Crystal record: AgIn2LaBi2 (P-3m1)

AgIn2LaBi2 was derived from NaLi2LaBi2 (P-3m1; itself a constructed crystal) by replacing Na by Ag, then replacing Li by In.

Method
VASP relaxed the cell in PBEsol, with PBE PAW potentials (Ag, In_d, La, Bi_d), a 520 eV cutoff, Gaussian smearing of 0.1 eV. That geometry also served for the hybrid HSE06 (VASP). A copy was also relaxed with the machine-learned potential MACE-MPA-0 and r2SCAN (GPAW).

Computing times, on virtual CPUs of a shared Intel Xeon server
Method | k-points | One run
PBEsol (VASP) | 10×10×5 | not given
r2SCAN (GPAW) | 10×10×5 | 3.7 min on 8 CPUs
TASK (VASP) | 10×10×5 | not given
HSE06 (VASP) | 10×10×6 | not given
MACE-MPA-0 | n/a | under 1 s on 1 CPU
One run is the wall time to compute the 6-atom cell from scratch, at fixed geometry with those k-points, plus any analysis of its bands, orbitals and charges, which differs between methods. HSE06 (VASP) takes its exact exchange from every second k-point along each axis.

An atom moved by 1.0 Å as the cell relaxed, so its bonds may not be those that it was built with. A machine-learned potential finds that this structure, once disturbed, distorts and gains at least 27 meV per atom. HSE06 tends to make a metal's bands too wide and its moments too large, so a GGA is often nearer to measurement. The density of states is a broadened average over interpolated bands, and can be 20% or more from the value at the Fermi level itself.

Structure
{"space_group": "P-3m1 (No. 164)", "abc_angstrom": [5.221, 5.221, 6.797], "angles": [90, 90, 120], "sites": [["In", "2d", 0.3333, 0.6667, 0.2804], ["Ag", "1a", 0, 0, 0], ["La", "1b", 0, 0, 0.5], ["Bi", "2d", 0.6667, 0.3333, 0.1835]]}

Stability
At 0 K, MACE-MPA-0 finds almost no stiffness against one strain.

Properties
Property | PBEsol | HSE06 | MACE-MPA-0 | r2SCAN
Formation energy (eV/atom) | −0.219 | n/a | −0.226 | −0.247
Volume per atom (Å³) | 26.74 | n/a | 28.66 | 28.24
Density of states at E_F (states/eV per atom) | 0.58 | 0.49 | n/a | 0.55

It has no band gap in PBEsol. It has none in HSE06 either.